Relaxed structures from a DFT study of interstitial H in amorphous In-Zn oxide (In:Zn = 1:3)

They can include metastable forms and reference structures, such as a clean host or a free molecule. Learned potentials proposed many of the starting structures, and made any amorphous part.

A periodic cell (HIn18O81Zn54, charge -1), relaxed in r2SCAN:
154
Lattice="12.3486 0 0 0 12.3486 0 0 0 12.3486" pbc="T T T"
Zn 2.701 0.542 0.026
O 7.331 10.848 0.129
O 3.473 5.157 0.23
O 6.03 6.814 0.155
In 12.33 11.55 0.172
In 5.774 1.821 0.291
In 7.063 8.69 0.317
In 11.649 2.23 0.389
O 7.879 1.342 0.52
O 1.026 7.403 0.476
O 4.564 12.345 0.538
O 3.202 2.494 0.626
O 11.424 9.795 0.593
O 0.922 0.925 0.963
O 8.972 7.958 1.01
Zn 0.014 5.868 1.221
O 0.462 3.968 1.285
Zn 4.463 6.477 1.253
O 3.414 8.158 1.543
Zn 4.158 3.92 1.638
O 8.124 5.005 1.568
Zn 9.903 4.09 1.685
Zn 9.885 9.637 1.656
Zn 9.021 1.112 2.149
O 5.779 2.881 2.125
Zn 1.476 8.304 2.104
Zn 7.058 11.152 2.078
O 10.552 2.295 2.229
O 9.001 11.468 2.268
Zn 3.979 12.033 2.344
In 1.7 2.528 2.352
O 6.578 9.187 2.423
Zn 8.963 6.613 2.49
Zn 7.328 3.83 2.842
O 0.15 6.83 3.066
O 5.855 12.182 3.146
In 4.673 8.554 3.164
O 2.678 0.827 3.309
O 10.218 5.162 3.281
O 4.82 6.275 3.259
O 0.913 9.607 3.338
O 3.251 3.697 3.35
O 3.765 10.455 3.437
O 11.782 12.252 3.414
Zn 6.392 1.573 3.565
O 10.001 9.307 3.575
O 8.247 1.997 3.765
Zn 1.207 11.709 3.755
Zn 11.394 1.714 3.921
Zn 10.229 11.279 3.898
Zn 7.988 9.088 3.951
In 12.199 5.036 4.131
O 0.517 3.013 4.152
O 8.172 7.194 4.153
Zn 6.444 6.346 4.348
In 11.72 8.374 4.381
Zn 3.73 2.153 4.471
O 7.313 4.601 4.595
Zn 3.558 5.246 4.555
Zn 5.182 11.086 4.635
Zn 2.356 9.485 4.797
Zn 9.231 4.698 5.037
O 3.853 8.29 5.08
O 5.577 2.152 5.22
O 6.756 10.038 5.196
O 1.691 5.296 5.292
O 1.7 11.209 5.585
Zn 8.726 1.655 5.666
O 10.724 1.619 5.76
O 9.674 11.258 5.751
Zn 1.474 3.369 5.908
O 11.01 4.83 5.911
O 0.869 8.521 5.891
O 10.382 7.803 6.043
O 6.327 7.223 6.106
O 2.846 2.043 6.193
Zn 5.369 8.904 6.165
O 4.432 4.572 6.305
In 6.492 3.757 6.372
Zn 8.273 7.54 6.44
Zn 5.629 0.689 6.466
Zn 1.546 6.837 6.491
Zn 7.861 10.999 6.541
O 4.552 11.441 6.468
Zn 2.76 0.123 6.59
O 8.736 3.412 6.685
Zn 10.168 9.544 6.818
O 7.559 0.576 6.905
Zn 10.881 12.346 6.911
Zn 0.859 10.241 7.039
In 11.067 3.13 7.246
H 6.697 5.326 7.32
Zn 10.726 6.253 7.352
In 4.994 6.32 7.505
Zn 3.789 3.085 7.616
O 8.346 9.36 7.568
O 0.869 3.322 7.819
O 11.441 10.638 7.755
O 8.795 6.319 7.917
O 2.923 6.49 7.888
O 0.212 6.415 7.996
O 4.829 8.701 8.046
O 4.915 1.491 8.059
O 1.762 12.309 8.222
Zn 5.063 10.618 8.266
O 11.142 1.285 8.424
O 6.654 3.35 8.591
Zn 1.679 5.062 8.64
O 1.548 9.332 8.693
In 8.533 4.259 8.817
Zn 3.119 8.211 8.83
O 10.611 4.409 8.867
In 6.989 1.196 8.982
Zn 0.133 7.999 8.95
In 0.748 1.488 9.218
O 6.665 11.289 9.2
O 3.565 3.86 9.439
Zn 7.633 6.923 9.392
Zn 8.148 9.975 9.443
O 5.738 6.225 9.518
Zn 4.008 0.914 9.598
Zn 11.062 10.508 9.716
O 8.705 2.104 9.843
O 3.985 11.24 9.785
In 1.937 11.001 9.913
Zn 5.452 4.203 9.954
Zn 10.173 0.813 10.058
O 11.229 8.629 10.171
O 9.363 11.34 10.181
O 0.066 11.793 10.397
O 2.461 1.373 10.575
O 1.242 5.198 10.573
O 8.001 8.386 10.643
O 5.727 1.022 10.704
In 11.46 4.647 10.741
O 8.425 5.533 10.658
Zn 5.079 7.491 10.819
O 3.156 7.898 10.769
O 0.205 2.775 10.859
In 5.639 11.28 11.193
In 2.38 3.481 11.27
Zn 9.397 7.139 11.492
Zn 8.39 2.816 11.633
O 6.406 3.614 11.597
Zn 2.251 6.464 11.654
O 5.217 9.305 11.719
Zn 11.889 8.218 11.917
O 11.078 6.296 12.023
O 10.593 0.505 12.082
O 10.12 3.608 12.122
O 2.085 10.826 12.091
Zn 8.851 11.965 12.098
Zn 7.198 5.286 12.211
Zn 3.294 9.296 12.258

A periodic cell (HIn18O81Zn54, charge -1), relaxed in HSE06:
154
Lattice="12.3486 0 0 0 12.3486 0 0 0 12.3486" pbc="T T T"
Zn 2.685 0.561 0.026
O 7.326 10.849 0.119
In 12.331 11.547 0.135
O 3.493 5.162 0.238
O 6.038 6.823 0.159
In 5.824 1.801 0.287
In 7.063 8.697 0.31
In 11.648 2.216 0.391
O 4.56 0.033 0.534
O 7.9 1.334 0.513
O 1.02 7.394 0.479
O 3.114 2.516 0.635
O 11.428 9.807 0.586
O 0.896 0.901 0.971
O 8.957 7.953 1.015
Zn 0.001 5.87 1.221
O 0.415 3.964 1.319
Zn 4.466 6.488 1.261
O 3.411 8.169 1.538
Zn 4.145 3.889 1.624
O 8.131 4.983 1.566
Zn 9.914 4.065 1.696
Zn 9.898 9.622 1.659
O 5.772 2.856 2.11
Zn 1.475 8.294 2.104
Zn 7.058 11.148 2.07
Zn 9.025 1.095 2.153
O 10.556 2.271 2.227
O 8.999 11.453 2.272
In 1.681 2.538 2.353
O 6.57 9.187 2.41
Zn 3.991 12.063 2.351
Zn 8.943 6.593 2.501
Zn 7.312 3.821 2.835
O 0.129 6.817 3.08
In 4.668 8.574 3.145
O 5.864 12.182 3.148
O 2.67 0.845 3.301
O 3.242 3.703 3.341
O 10.214 5.145 3.291
O 4.821 6.298 3.259
O 0.911 9.591 3.343
O 3.767 10.467 3.416
O 11.783 12.253 3.485
Zn 6.393 1.57 3.578
O 10.016 9.298 3.577
O 8.245 1.995 3.763
Zn 1.213 11.715 3.767
Zn 11.393 1.719 3.937
Zn 7.983 9.083 3.937
Zn 10.227 11.265 3.9
In 12.189 5.029 4.135
O 0.514 3.021 4.152
O 8.161 7.198 4.159
Zn 6.438 6.346 4.367
In 11.729 8.367 4.379
Zn 3.717 2.17 4.471
Zn 3.552 5.249 4.542
O 7.301 4.597 4.584
Zn 5.177 11.077 4.63
Zn 2.358 9.488 4.788
Zn 9.231 4.672 5.034
O 3.873 8.318 5.053
O 5.573 2.169 5.22
O 6.75 10.03 5.193
O 1.684 5.298 5.283
O 1.715 11.205 5.594
Zn 8.723 1.658 5.674
O 10.716 1.642 5.779
O 9.663 11.274 5.755
Zn 1.471 3.376 5.91
O 11.017 4.819 5.917
O 0.874 8.51 5.881
O 10.393 7.818 6.037
O 6.319 7.206 6.132
O 2.846 2.054 6.194
Zn 5.373 8.89 6.169
O 4.436 4.582 6.308
In 6.493 3.772 6.364
Zn 5.628 0.718 6.479
Zn 1.543 6.826 6.495
Zn 8.265 7.545 6.464
Zn 7.853 11.003 6.529
O 4.566 11.463 6.461
Zn 2.763 0.129 6.595
O 8.724 3.424 6.675
Zn 10.156 9.561 6.806
Zn 10.892 0.005 6.903
O 7.551 0.58 6.914
Zn 0.864 10.214 7.022
In 11.071 3.136 7.261
H 6.712 5.316 7.332
Zn 10.731 6.264 7.325
In 4.99 6.308 7.514
Zn 3.798 3.089 7.618
O 8.344 9.365 7.565
O 11.455 10.639 7.731
O 0.863 3.327 7.821
O 8.806 6.316 7.925
O 2.928 6.492 7.889
O 0.208 6.42 8.001
O 4.833 8.717 8.045
O 4.918 1.502 8.077
O 1.791 12.346 8.242
Zn 5.057 10.634 8.267
O 11.162 1.289 8.423
O 6.667 3.348 8.588
Zn 1.665 5.072 8.651
O 1.572 9.346 8.689
In 8.53 4.267 8.798
Zn 3.135 8.213 8.833
O 10.599 4.381 8.888
Zn 0.162 8.011 8.947
In 6.985 1.2 8.983
In 0.752 1.501 9.222
O 6.661 11.295 9.209
O 3.569 3.859 9.45
Zn 7.634 6.914 9.401
Zn 8.14 9.976 9.444
O 5.737 6.226 9.51
Zn 4.011 0.911 9.612
Zn 11.075 10.509 9.694
O 8.698 2.085 9.834
O 3.985 11.244 9.796
In 1.941 11.016 9.898
Zn 10.177 0.81 10.043
Zn 5.465 4.194 9.951
O 11.265 8.641 10.164
O 9.374 11.332 10.168
O 0.075 11.796 10.379
O 2.46 1.391 10.575
O 1.237 5.187 10.585
O 7.997 8.381 10.646
O 5.74 1.014 10.708
In 11.456 4.631 10.749
O 8.413 5.518 10.658
Zn 5.084 7.484 10.83
O 3.164 7.882 10.771
O 0.204 2.772 10.867
In 5.636 11.282 11.19
In 2.374 3.481 11.256
Zn 9.378 7.111 11.512
Zn 8.407 2.812 11.616
O 6.41 3.6 11.604
Zn 2.256 6.454 11.668
O 5.222 9.315 11.718
Zn 11.886 8.22 11.918
O 11.077 6.29 12.007
O 10.602 0.502 12.067
O 10.132 3.598 12.125
O 2.082 10.828 12.064
Zn 8.854 11.96 12.072
Zn 7.186 5.278 12.219
Zn 3.295 9.296 12.24

A periodic cell (HIn18O81Zn54, charge -1), relaxed in r2SCAN:
154
Lattice="12.3486 0 0 0 12.3486 0 0 0 12.3486" pbc="T T T"
O 7.33 10.88 0.064
In 0.004 11.614 0.112
O 5.939 6.838 0.246
In 5.747 1.863 0.307
In 7.037 8.686 0.282
In 11.624 2.361 0.409
O 3.616 2.698 0.408
O 0.971 7.292 0.396
O 4.511 0.048 0.478
O 11.415 9.849 0.547
O 7.885 1.419 0.554
O 0.958 1.029 0.87
O 8.956 7.901 1.039
Zn 4.149 6.424 1.06
O 0.626 3.814 1.253
O 7.956 5.15 1.526
Zn 1.045 5.664 1.482
O 3.406 8.247 1.515
Zn 9.88 9.602 1.596
Zn 9.615 4.109 1.767
Zn 3.986 3.808 1.933
Zn 1.461 8.352 1.931
Zn 7.044 11.198 2.025
O 2.888 5.446 2.139
Zn 8.996 1.118 2.177
O 10.471 2.39 2.203
O 5.777 2.948 2.196
O 9.011 11.435 2.162
Zn 4.039 11.908 2.295
O 6.658 9.208 2.394
In 1.601 2.386 2.501
Zn 8.869 6.659 2.601
Zn 6.554 4.653 2.72
O 0.186 6.785 3.056
In 4.8 8.434 3.083
O 5.878 12.224 3.137
O 2.647 0.642 3.225
O 0.934 9.643 3.188
O 10.055 5.192 3.344
O 5.166 6.148 3.291
O 11.738 12.312 3.355
Zn 6.542 1.683 3.516
O 9.998 9.279 3.535
O 3.92 10.356 3.454
O 3.172 3.327 3.642
Zn 1.141 11.653 3.649
Zn 10.19 11.294 3.816
O 8.385 1.627 3.949
Zn 11.235 1.75 3.901
Zn 7.976 9.158 3.917
Zn 3.338 5.329 4.13
O 0.372 3.045 4.153
In 12.064 5.076 4.158
In 11.801 8.386 4.243
O 8.093 7.274 4.394
Zn 3.807 1.753 4.524
O 7.22 4.574 4.585
Zn 2.493 9.454 4.626
Zn 6.392 6.385 4.749
Zn 5.28 11.07 4.691
Zn 9.129 4.494 5.012
O 3.977 8.133 5.001
O 1.668 5.298 5.236
O 5.632 1.885 5.252
O 6.707 9.855 5.29
O 1.71 11.161 5.457
Zn 1.59 3.366 5.733
O 1.028 8.463 5.654
O 9.695 11.261 5.694
Zn 8.737 1.479 5.815
O 10.732 1.661 5.765
O 10.895 4.813 5.92
O 10.62 7.868 6.026
O 2.749 1.881 6.16
In 6.405 3.594 6.242
O 4.452 4.408 6.333
Zn 8.653 7.675 6.262
Zn 1.651 6.848 6.43
Zn 5.106 8.666 6.489
Zn 7.883 10.85 6.488
O 4.579 11.544 6.49
O 6.056 6.839 6.596
Zn 2.721 12.317 6.57
O 8.551 3.322 6.672
Zn 10.966 0.047 6.822
Zn 5.767 0.657 6.764
Zn 10.339 9.636 6.754
Zn 0.888 10.089 6.809
O 7.68 0.379 7.115
H 6.883 6.711 7.11
In 11.152 3.138 7.23
Zn 10.694 6.226 7.365
Zn 3.665 2.942 7.479
O 8.557 9.313 7.554
O 0.921 3.369 7.726
O 11.6 10.756 7.657
O 8.585 6.383 7.756
O 0.165 6.567 7.943
O 2.856 6.521 7.96
In 4.747 5.599 8.081
O 5.06 1.701 8.235
Zn 4.944 10.372 8.222
O 6.47 4.198 8.319
O 1.814 9.358 8.309
O 2.04 0.086 8.366
O 11.202 1.305 8.356
Zn 1.434 5.123 8.511
Zn 3.48 8.336 8.583
In 8.491 4.322 8.741
O 10.563 4.527 8.726
Zn 0.344 8.126 8.906
In 7.588 0.514 9.249
In 0.819 1.554 9.242
O 3.829 3.948 9.199
O 6.596 10.955 9.21
Zn 3.781 0.712 9.302
O 5.608 7.025 9.31
Zn 7.532 7.039 9.378
Zn 8.219 9.86 9.432
Zn 11.096 10.91 9.589
Zn 5.653 3.011 9.708
O 8.676 2.275 9.783
O 3.943 11.173 9.77
In 1.814 10.735 9.885
O 9.261 11.578 9.962
Zn 10.429 1.312 10.186
O 12.158 9.355 10.19
O 0.172 12.062 10.359
O 2.557 1.739 10.506
O 1.191 5.037 10.47
O 8.238 5.562 10.572
O 2.931 8.286 10.556
O 6.005 0.966 10.653
O 11.961 2.645 10.658
In 11.394 4.718 10.671
O 8.094 8.416 10.698
Zn 4.788 7.397 10.981
In 2.887 3.81 11.102
O 11.057 6.706 11.079
Zn 1.99 6.716 11.166
In 5.556 11.266 11.184
O 6.421 3.53 11.473
O 3.632 5.711 11.64
Zn 9.275 7.019 11.551
Zn 8.383 2.91 11.659
Zn 11.885 8.298 11.823
O 5.168 9.314 11.799
O 10.573 0.552 12.1
Zn 6.97 5.295 12.087
O 2.063 10.936 12.052
Zn 2.713 0.756 12.245
O 10.064 3.83 12.189
Zn 8.852 12.034 12.169
Zn 3.263 9.412 12.261

A periodic cell (HIn18O81Zn54, charge -1), relaxed in HSE06:
154
Lattice="12.3486 0 0 0 12.3486 0 0 0 12.3486" pbc="T T T"
O 7.337 10.872 0.055
In 0.011 11.61 0.081
O 5.952 6.844 0.228
In 5.756 1.861 0.303
In 7.04 8.687 0.268
In 11.627 2.347 0.41
O 3.635 2.698 0.37
O 0.963 7.288 0.415
O 4.515 0.058 0.474
O 7.885 1.409 0.56
O 11.439 9.86 0.564
O 0.951 1.014 0.877
O 8.95 7.906 1.036
Zn 4.162 6.438 1.067
O 0.614 3.792 1.28
O 7.96 5.136 1.523
Zn 1.026 5.656 1.506
O 3.416 8.264 1.503
Zn 9.895 9.595 1.599
Zn 9.626 4.095 1.767
Zn 3.959 3.787 1.91
Zn 1.476 8.372 1.918
Zn 7.047 11.198 2.012
O 2.883 5.445 2.114
Zn 9.004 1.106 2.18
O 10.482 2.371 2.2
O 5.763 2.945 2.187
O 9.014 11.425 2.171
Zn 4.046 11.937 2.305
O 6.654 9.208 2.376
In 1.562 2.37 2.53
Zn 8.862 6.644 2.594
Zn 6.549 4.644 2.712
O 0.159 6.756 3.085
In 4.801 8.463 3.06
O 5.886 12.232 3.13
O 2.639 0.657 3.229
O 0.942 9.625 3.205
O 5.164 6.163 3.251
O 10.049 5.17 3.352
O 3.924 10.368 3.444
O 11.748 12.318 3.426
Zn 6.543 1.688 3.52
O 10.024 9.273 3.538
O 3.143 3.335 3.619
Zn 1.149 11.646 3.673
Zn 10.197 11.282 3.82
O 8.388 1.639 3.946
Zn 11.216 1.754 3.925
Zn 7.978 9.155 3.896
Zn 3.294 5.347 4.08
O 0.358 3.046 4.173
In 12.043 5.063 4.18
In 11.813 8.375 4.248
O 8.089 7.279 4.384
Zn 3.803 1.793 4.528
O 7.202 4.586 4.579
Zn 2.501 9.45 4.632
Zn 6.379 6.397 4.723
Zn 5.288 11.067 4.683
Zn 9.115 4.484 5.013
O 3.992 8.136 4.964
O 1.658 5.3 5.231
O 5.634 1.912 5.255
O 6.726 9.868 5.27
O 1.738 11.152 5.471
Zn 1.587 3.374 5.746
O 1.024 8.462 5.665
O 9.69 11.274 5.697
Zn 8.722 1.491 5.818
O 10.71 1.684 5.792
O 10.89 4.803 5.933
O 10.62 7.875 6.02
O 2.755 1.894 6.165
In 6.401 3.622 6.238
Zn 8.652 7.676 6.258
O 4.458 4.404 6.36
Zn 1.631 6.839 6.437
Zn 5.095 8.649 6.479
Zn 7.883 10.855 6.485
O 4.597 11.56 6.483
O 6.054 6.828 6.581
Zn 2.737 12.327 6.575
O 8.522 3.336 6.663
Zn 10.325 9.646 6.742
Zn 10.964 0.053 6.82
Zn 5.764 0.685 6.767
Zn 0.897 10.089 6.814
O 7.672 0.385 7.123
H 6.874 6.695 7.095
In 11.165 3.14 7.245
Zn 10.689 6.226 7.359
Zn 3.689 2.938 7.49
O 8.555 9.316 7.551
O 11.6 10.752 7.641
O 0.916 3.374 7.732
O 8.588 6.376 7.745
O 2.851 6.511 7.957
O 0.153 6.571 7.956
In 4.739 5.596 8.085
Zn 4.949 10.389 8.22
O 5.064 1.7 8.257
O 6.478 4.204 8.317
O 1.802 9.373 8.338
O 2.047 0.102 8.37
O 11.224 1.309 8.358
Zn 1.421 5.131 8.53
Zn 3.459 8.326 8.597
In 8.491 4.324 8.729
O 10.556 4.507 8.739
Zn 0.335 8.141 8.908
In 7.59 0.509 9.247
In 0.82 1.557 9.248
O 3.843 3.952 9.212
O 6.599 10.963 9.215
Zn 3.782 0.718 9.322
O 5.607 7.007 9.3
Zn 7.528 7.027 9.373
Zn 8.214 9.864 9.431
Zn 11.1 10.908 9.571
Zn 5.668 3.026 9.709
O 8.673 2.266 9.771
O 3.948 11.18 9.78
In 1.824 10.767 9.876
O 9.261 11.586 9.955
Zn 10.432 1.319 10.18
O 12.111 9.342 10.195
O 0.176 12.059 10.344
O 2.544 1.752 10.502
O 1.191 5.024 10.485
O 8.243 5.554 10.56
O 2.942 8.252 10.562
O 6.03 0.954 10.663
O 11.965 2.641 10.666
In 11.389 4.704 10.678
O 8.095 8.409 10.687
Zn 4.796 7.381 10.975
In 2.894 3.814 11.092
O 11.062 6.674 11.121
Zn 2.002 6.695 11.212
In 5.566 11.27 11.184
O 6.434 3.52 11.479
Zn 9.274 7.018 11.538
Zn 8.386 2.89 11.651
O 3.643 5.693 11.657
Zn 11.882 8.296 11.832
O 5.184 9.323 11.784
O 2.057 10.926 12.027
O 10.584 0.545 12.094
Zn 6.981 5.292 12.083
O 10.071 3.809 12.188
Zn 3.277 9.411 12.224
Zn 8.851 12.04 12.155
Zn 2.715 0.785 12.253

A periodic cell (In18O81Zn54), relaxed in r2SCAN:
153
Lattice="12.3486 0 0 0 12.3486 0 0 0 12.3486" pbc="T T T"
Zn 3.23 9.474 0.053
O 7.344 10.894 0.1
In 0.014 11.662 0.153
In 5.756 1.904 0.312
O 5.923 6.862 0.303
In 7.042 8.706 0.331
In 11.614 2.401 0.445
O 3.658 2.757 0.366
O 4.503 0.103 0.504
O 0.874 7.28 0.481
O 11.39 9.893 0.499
O 7.885 1.441 0.567
O 0.964 1.084 0.899
O 8.957 7.92 1.029
Zn 4.138 6.419 1.109
O 0.572 3.834 1.372
O 7.948 5.17 1.548
Zn 1.035 5.665 1.569
O 3.338 8.229 1.577
Zn 9.896 9.611 1.594
Zn 9.622 4.152 1.789
Zn 3.958 3.792 1.942
Zn 1.391 8.33 2.02
Zn 7.058 11.215 2.067
Zn 8.992 1.135 2.194
O 10.446 2.42 2.233
O 5.776 2.98 2.214
O 2.893 5.439 2.176
O 9.02 11.453 2.172
Zn 4.01 11.938 2.296
O 6.649 9.232 2.445
In 1.55 2.378 2.579
Zn 8.856 6.682 2.612
Zn 6.537 4.694 2.74
O 0.217 6.814 3.148
In 4.773 8.435 3.079
O 5.866 12.271 3.131
O 0.896 9.665 3.25
O 2.63 0.64 3.274
O 11.729 0.001 3.353
O 10.081 5.23 3.359
O 5.158 6.18 3.363
Zn 6.558 1.725 3.516
O 10.007 9.305 3.53
O 3.921 10.382 3.454
O 3.163 3.311 3.651
Zn 1.111 11.666 3.696
Zn 10.193 11.314 3.833
Zn 11.191 1.77 3.937
Zn 8.032 9.13 3.915
O 8.383 1.563 3.99
O 0.355 3.03 4.235
In 12.079 5.075 4.198
Zn 3.385 5.277 4.191
In 11.75 8.384 4.325
O 8.072 7.265 4.394
Zn 3.811 1.756 4.532
O 7.258 4.551 4.586
Zn 2.463 9.503 4.644
Zn 5.287 11.133 4.644
Zn 6.396 6.324 4.847
Zn 9.16 4.564 5.036
O 3.951 8.235 5.051
O 5.637 1.88 5.262
O 1.693 5.275 5.267
O 6.756 9.967 5.274
O 1.706 11.193 5.513
O 1.005 8.486 5.707
O 9.735 11.243 5.726
O 10.737 1.641 5.812
Zn 1.567 3.351 5.801
Zn 8.753 1.496 5.853
O 10.911 4.823 5.959
O 10.503 7.842 6.031
Zn 5.516 8.646 6.035
O 2.818 1.921 6.21
O 4.543 4.48 6.244
In 6.47 3.579 6.257
Zn 1.668 6.856 6.404
Zn 8.408 7.564 6.414
Zn 7.951 10.9 6.533
O 4.598 11.458 6.536
Zn 2.672 0.027 6.613
O 6.266 7.024 6.641
O 8.581 3.338 6.711
Zn 5.76 0.684 6.761
Zn 10.299 9.573 6.803
Zn 10.991 0.016 6.858
Zn 0.926 10.077 6.877
O 7.665 0.402 7.156
In 11.14 3.134 7.264
Zn 10.714 6.278 7.395
Zn 3.733 3.049 7.477
O 8.495 9.335 7.598
O 11.608 10.694 7.686
O 0.925 3.367 7.761
In 4.895 5.768 7.91
O 8.757 6.419 7.937
O 2.897 6.475 7.899
O 0.208 6.597 7.947
O 5.094 1.742 8.245
O 6.497 4.316 8.302
O 2.018 9.384 8.317
Zn 4.979 10.812 8.286
O 2.096 0.105 8.428
O 11.223 1.284 8.391
Zn 1.464 5.129 8.511
In 8.524 4.413 8.785
O 10.604 4.495 8.78
Zn 0.362 8.149 8.904
Zn 3.345 8.099 8.874
O 3.909 4.068 9.159
O 5.358 7.407 9.217
In 7.596 0.555 9.296
In 0.832 1.569 9.276
Zn 7.411 7.145 9.279
O 6.606 10.967 9.272
Zn 3.817 0.801 9.389
Zn 8.255 9.895 9.478
Zn 11.125 10.95 9.614
Zn 5.682 3.133 9.691
O 8.681 2.311 9.808
O 3.954 11.206 9.855
In 1.837 10.725 9.953
O 9.27 11.591 9.986
Zn 10.44 1.37 10.213
O 12.246 9.385 10.181
O 0.204 12.077 10.391
O 2.571 1.817 10.514
O 1.222 5.075 10.48
O 8.089 5.665 10.55
O 5.982 0.968 10.666
O 11.983 2.669 10.702
In 11.431 4.75 10.697
O 2.82 8.349 10.737
O 7.998 8.438 10.695
O 11.029 6.752 11.034
In 2.96 3.881 11.056
Zn 4.793 7.451 11.076
Zn 1.943 6.725 11.308
In 5.564 11.285 11.28
O 6.434 3.556 11.471
Zn 9.229 7.054 11.466
O 3.651 5.784 11.648
Zn 8.395 2.933 11.686
Zn 11.866 8.32 11.819
O 5.133 9.346 11.91
O 10.58 0.589 12.118
Zn 6.966 5.317 12.131
O 2.074 11.004 12.119
O 10.06 3.884 12.201
Zn 8.874 12.047 12.208
Zn 2.713 0.848 12.274
